Relaxed structures from a DFT study of HNMe2 adsorbed on bare Si0.5Ge0.5(100), with buckled dimers (p(2×2))

They can include metastable forms and reference structures, such as a clean host or a free molecule. Learned potentials proposed many of the starting structures, and made any amorphous part.

A slab (C2Ge28H23NSi28), relaxed in r2SCAN+rVV10 with the first 32 atoms held:
82
Lattice="11.0667 0 0 0 11.0667 0 0 0 31" pbc="T T F"
H 3.598 0.842 5.015
H 9.121 0.841 5.006
H 4.704 1.916 5.021
H 10.257 1.954 5.036
H 0.807 3.582 5.037
H 6.372 3.599 5.017
H 1.93 4.685 5.029
H 7.483 4.721 5.046
H 9.133 6.326 5.044
H 3.584 6.371 5
H 4.724 7.489 5.036
H 10.237 7.505 5.044
H 0.831 9.102 5.049
H 6.342 9.119 5.042
H 1.928 10.234 5.017
H 7.467 10.225 5.018
Ge 2.767 0 5.959
Ge 8.3 0 5.959
Si 0 2.767 5.959
Ge 5.533 2.767 5.959
Ge 2.767 5.533 5.959
Si 8.3 5.533 5.959
Si 0 8.3 5.959
Si 5.533 8.3 5.959
Si 1.383 1.383 7.343
Ge 6.917 1.383 7.343
Si 4.15 4.15 7.343
Ge 9.683 4.15 7.343
Si 1.383 6.917 7.343
Si 6.917 6.917 7.343
Ge 4.15 9.683 7.343
Ge 9.683 9.683 7.343
Si 2.71 2.828 8.671
Si 0.04 5.522 8.7
Ge 5.543 5.518 8.723
Ge 2.768 8.255 8.739
Si 8.247 8.323 8.687
Si 5.547 11.062 8.716
Ge 0.005 0.032 8.765
Ge 8.347 2.717 8.791
Ge 4.094 1.397 9.972
Ge 9.647 6.911 9.976
Si 1.405 9.667 10.048
Si 1.348 4.144 10.137
Si 6.946 4.136 10.061
Si 9.733 1.383 10.246
Ge 4.185 6.905 10.226
Ge 6.905 9.696 10.176
Si 2.76 11.051 11.332
Ge 5.519 2.776 11.406
Si 8.271 5.543 11.352
Ge 11.023 8.326 11.388
Si 0.048 2.761 11.586
Ge 2.709 5.508 11.616
Si 5.543 8.324 11.626
Ge 8.36 11.055 11.675
Si 1.508 1.3 12.81
Si 7.03 6.917 12.843
Si 4.056 9.745 12.827
Ge 9.609 4.212 12.871
Ge 6.976 1.538 13.032
Ge 4.055 4.015 13.037
Ge 1.447 7.107 13.002
Si 9.716 9.532 12.986
Si 4.848 0.709 13.63
Si 6.166 4.894 13.633
Si 10.391 6.321 13.649
Si 0.611 10.48 13.916
Ge 3.115 2.195 14.485
Ge 7.853 3.373 14.514
Ge 8.672 7.842 14.46
Ge 2.441 8.865 14.476
H 10.58 1.972 14.985
H 9.332 0.751 15.311
N 0.234 0.12 15.69
C 10.267 1.184 15.667
H 1.121 0.559 15.958
H 10.036 9.662 16.397
H 10.123 1.595 16.666
H 0.699 9.404 16.718
C 10.967 10.144 16.695
H 10.849 10.606 17.676

A slab (C2Ge28H23NSi28), relaxed in r2SCAN+rVV10 with the first 32 atoms held:
82
Lattice="11.0667 0 0 0 11.0667 0 0 0 31" pbc="T T F"
H 3.598 0.842 5.015
H 9.121 0.841 5.006
H 4.704 1.916 5.021
H 10.257 1.954 5.036
H 0.807 3.582 5.037
H 6.372 3.599 5.017
H 1.93 4.685 5.029
H 7.483 4.721 5.046
H 9.133 6.326 5.044
H 3.584 6.371 5
H 4.724 7.489 5.036
H 10.237 7.505 5.044
H 0.831 9.102 5.049
H 6.342 9.119 5.042
H 1.928 10.234 5.017
H 7.467 10.225 5.018
Ge 2.767 0 5.959
Ge 8.3 0 5.959
Si 0 2.767 5.959
Ge 5.533 2.767 5.959
Ge 2.767 5.533 5.959
Si 8.3 5.533 5.959
Si 0 8.3 5.959
Si 5.533 8.3 5.959
Si 1.383 1.383 7.343
Ge 6.917 1.383 7.343
Si 4.15 4.15 7.343
Ge 9.683 4.15 7.343
Si 1.383 6.917 7.343
Si 6.917 6.917 7.343
Ge 4.15 9.683 7.343
Ge 9.683 9.683 7.343
Si 2.714 2.827 8.673
Si 0.049 5.524 8.7
Ge 5.543 5.517 8.725
Ge 2.77 8.255 8.745
Si 8.242 8.325 8.686
Si 5.538 11.058 8.715
Ge 0.006 0.03 8.764
Ge 8.348 2.717 8.787
Ge 4.093 1.393 9.98
Ge 9.637 6.902 9.965
Si 6.937 4.122 10.057
Si 1.368 4.157 10.14
Si 1.405 9.67 10.054
Si 9.736 1.384 10.238
Ge 4.187 6.906 10.234
Ge 6.889 9.688 10.176
Si 8.268 5.536 11.331
Ge 5.5 2.771 11.401
Ge 11.029 8.315 11.391
Si 2.753 11.05 11.356
Ge 8.331 0.003 11.648
Si 0.047 2.783 11.564
Ge 2.749 5.495 11.645
Si 5.549 8.307 11.649
Si 1.501 1.371 12.832
Ge 9.615 4.213 12.845
Si 7.05 6.864 12.829
Si 4.06 9.754 12.848
Ge 6.987 1.557 13.022
Ge 4.157 4.012 13.026
Ge 1.448 7.094 13.016
Si 9.638 9.539 12.983
Si 4.865 0.729 13.63
Si 10.388 6.309 13.646
Si 0.634 10.417 13.595
Si 6.171 4.975 13.95
Ge 3.139 2.223 14.499
Ge 7.955 3.313 14.522
Ge 8.666 7.829 14.453
Ge 2.356 8.934 14.467
H 5.11 7.55 15.011
H 3.837 6.353 15.332
N 5.789 5.686 15.725
C 4.776 6.77 15.693
H 6.681 6.106 16.006
H 4.491 4.176 16.396
C 5.42 4.645 16.718
H 4.634 7.187 16.691
H 6.209 3.896 16.758
H 5.284 5.106 17.697

A slab (C2Ge28H23NSi28), relaxed in r2SCAN+rVV10 with the first 32 atoms held:
82
Lattice="11.0667 0 0 0 11.0667 0 0 0 31" pbc="T T F"
H 3.598 0.842 5.015
H 9.121 0.841 5.006
H 4.704 1.916 5.021
H 10.257 1.954 5.036
H 0.807 3.582 5.037
H 6.372 3.599 5.017
H 1.93 4.685 5.029
H 7.483 4.721 5.046
H 9.133 6.326 5.044
H 3.584 6.371 5
H 4.724 7.489 5.036
H 10.237 7.505 5.044
H 0.831 9.102 5.049
H 6.342 9.119 5.042
H 1.928 10.234 5.017
H 7.467 10.225 5.018
Ge 2.767 0 5.959
Ge 8.3 0 5.959
Si 0 2.767 5.959
Ge 5.533 2.767 5.959
Ge 2.767 5.533 5.959
Si 8.3 5.533 5.959
Si 0 8.3 5.959
Si 5.533 8.3 5.959
Si 1.383 1.383 7.343
Ge 6.917 1.383 7.343
Si 4.15 4.15 7.343
Ge 9.683 4.15 7.343
Si 1.383 6.917 7.343
Si 6.917 6.917 7.343
Ge 4.15 9.683 7.343
Ge 9.683 9.683 7.343
Si 2.713 2.827 8.67
Si 0.044 5.524 8.702
Ge 5.546 5.522 8.72
Ge 2.771 8.255 8.74
Si 8.243 8.325 8.69
Si 5.541 11.062 8.72
Ge 0 0.03 8.762
Ge 8.345 2.718 8.788
Ge 4.113 1.424 9.982
Ge 9.655 6.924 9.977
Si 1.424 9.692 10.04
Si 1.35 4.139 10.134
Si 6.956 4.152 10.054
Si 9.716 1.366 10.242
Ge 4.186 6.901 10.228
Ge 6.887 9.681 10.183
Si 2.778 11.062 11.334
Ge 5.576 2.774 11.403
Si 8.29 5.549 11.351
Ge 0.012 8.322 11.391
Si 0.037 2.746 11.561
Ge 2.747 5.473 11.616
Si 5.532 8.309 11.653
Ge 8.328 11.047 11.677
Si 1.483 1.317 12.817
Si 4.029 9.759 12.826
Ge 9.599 4.157 12.857
Si 7.023 6.87 12.857
Ge 6.9 1.501 13.018
Ge 4.069 3.957 13.032
Ge 1.454 7.045 13.007
Si 9.647 9.492 12.989
Si 6.186 4.818 13.631
Si 10.408 6.235 13.65
Si 0.652 10.346 13.592
Si 4.881 0.574 13.953
Ge 3.069 2.196 14.501
Ge 7.883 3.289 14.508
Ge 8.708 7.757 14.465
Ge 2.39 8.861 14.453
H 5.971 9.079 15.03
H 7.224 10.296 15.346
C 6.29 9.869 15.708
N 5.263 10.939 15.731
H 4.373 10.509 16.007
H 6.543 1.393 16.413
C 5.612 0.92 16.725
H 6.437 9.46 16.708
H 4.818 1.664 16.75
H 5.737 0.464 17.708

A slab (C2Ge28H23NSi28), relaxed in r2SCAN+rVV10 with the first 32 atoms held:
82
Lattice="11.0667 0 0 0 11.0667 0 0 0 31" pbc="T T F"
H 3.598 0.842 5.015
H 9.121 0.841 5.006
H 4.704 1.916 5.021
H 10.257 1.954 5.036
H 0.807 3.582 5.037
H 6.372 3.599 5.017
H 1.93 4.685 5.029
H 7.483 4.721 5.046
H 9.133 6.326 5.044
H 3.584 6.371 5
H 4.724 7.489 5.036
H 10.237 7.505 5.044
H 0.831 9.102 5.049
H 6.342 9.119 5.042
H 1.928 10.234 5.017
H 7.467 10.225 5.018
Ge 2.767 0 5.959
Ge 8.3 0 5.959
Si 0 2.767 5.959
Ge 5.533 2.767 5.959
Ge 2.767 5.533 5.959
Si 8.3 5.533 5.959
Si 0 8.3 5.959
Si 5.533 8.3 5.959
Si 1.383 1.383 7.343
Ge 6.917 1.383 7.343
Si 4.15 4.15 7.343
Ge 9.683 4.15 7.343
Si 1.383 6.917 7.343
Si 6.917 6.917 7.343
Ge 4.15 9.683 7.343
Ge 9.683 9.683 7.343
Si 2.712 2.827 8.675
Si 0.044 5.525 8.704
Ge 5.537 5.518 8.721
Ge 2.767 8.256 8.742
Si 8.245 8.324 8.684
Si 5.541 11.061 8.718
Ge 0.009 0.035 8.761
Ge 8.349 2.716 8.787
Ge 4.107 1.412 9.986
Si 6.958 4.151 10.047
Ge 9.658 6.933 9.973
Si 1.418 9.69 10.048
Si 1.351 4.139 10.143
Si 9.734 1.376 10.24
Ge 4.168 6.889 10.231
Ge 6.888 9.68 10.174
Si 8.286 5.551 11.329
Ge 5.562 2.774 11.407
Ge 0.02 8.32 11.388
Si 2.776 11.059 11.355
Si 0.035 2.764 11.584
Ge 2.713 5.487 11.643
Si 5.537 8.288 11.63
Ge 8.361 11.031 11.649
Si 1.486 1.317 12.841
Ge 9.582 4.221 12.829
Si 7.023 6.87 12.839
Si 4.044 9.7 12.839
Ge 6.992 1.493 13.028
Ge 4.074 3.973 13.043
Ge 1.363 7.055 12.997
Si 9.645 9.481 12.983
Si 4.872 0.649 13.636
Si 6.197 4.829 13.632
Si 0.646 10.337 13.598
Si 10.417 6.169 13.961
Ge 3.156 2.139 14.506
Ge 7.904 3.308 14.501
Ge 8.626 7.817 14.47
Ge 2.378 8.844 14.462
H 0.497 3.626 15.001
H 1.722 4.861 15.362
C 0.791 4.407 15.7
N 10.807 5.455 15.733
H 9.928 5 16.001
H 0.976 7.004 16.432
H 0.93 3.98 16.694
C 0.061 6.499 16.74
H 10.312 7.218 16.777
H 0.204 6.034 17.717

A slab (C2Ge28H23NSi28), relaxed in r2SCAN+rVV10 with the first 32 atoms held:
82
Lattice="11.0667 0 0 0 11.0667 0 0 0 31" pbc="T T F"
H 3.598 0.842 5.015
H 9.121 0.841 5.006
H 4.704 1.916 5.021
H 10.257 1.954 5.036
H 0.807 3.582 5.037
H 6.372 3.599 5.017
H 1.93 4.685 5.029
H 7.483 4.721 5.046
H 9.133 6.326 5.044
H 3.584 6.371 5
H 4.724 7.489 5.036
H 10.237 7.505 5.044
H 0.831 9.102 5.049
H 6.342 9.119 5.042
H 1.928 10.234 5.017
H 7.467 10.225 5.018
Ge 2.767 0 5.959
Ge 8.3 0 5.959
Si 0 2.767 5.959
Ge 5.533 2.767 5.959
Ge 2.767 5.533 5.959
Si 8.3 5.533 5.959
Si 0 8.3 5.959
Si 5.533 8.3 5.959
Si 1.383 1.383 7.343
Ge 6.917 1.383 7.343
Si 4.15 4.15 7.343
Ge 9.683 4.15 7.343
Si 1.383 6.917 7.343
Si 6.917 6.917 7.343
Ge 4.15 9.683 7.343
Ge 9.683 9.683 7.343
Si 2.708 2.827 8.674
Si 0.05 5.516 8.702
Ge 5.54 5.52 8.728
Ge 2.764 8.264 8.744
Si 8.25 8.311 8.681
Si 5.537 11.063 8.719
Ge 0.005 0.041 8.763
Ge 8.346 2.723 8.787
Ge 4.096 1.409 9.986
Ge 9.656 6.912 9.97
Si 6.957 4.146 10.063
Si 1.414 9.698 10.054
Si 9.74 1.399 10.239
Si 1.358 4.137 10.152
Ge 4.16 6.891 10.234
Ge 6.894 9.671 10.163
Si 8.342 5.495 11.348
Ge 5.542 2.777 11.405
Ge 0.036 8.28 11.363
Si 2.772 11.059 11.371
Si 0.03 2.777 11.608
Si 5.53 8.304 11.626
Ge 8.335 11.062 11.62
Ge 2.702 5.508 11.655
Si 6.972 6.797 12.794
Si 1.521 1.371 12.86
Ge 9.668 4.261 12.921
Si 9.764 9.607 12.903
Si 4.034 9.697 12.865
Ge 6.954 1.489 13.023
Ge 4.074 3.996 13.043
Ge 1.26 6.974 13.019
Si 4.826 0.673 13.64
Si 0.775 10.372 13.605
Si 6.225 4.747 13.651
Ge 8.986 7.56 13.928
Si 10.683 5.883 14.437
Ge 2.369 8.763 14.432
Ge 3.141 2.207 14.533
Ge 7.949 3.259 14.494
H 6.315 8.629 15.137
H 7.428 10.009 15.185
C 7.113 9.104 15.707
N 8.271 8.19 15.798
H 9.702 9.677 16.148
H 7.973 7.31 16.217
C 9.359 8.757 16.622
H 10.184 8.047 16.662
H 6.749 9.365 16.703
H 8.997 8.976 17.628
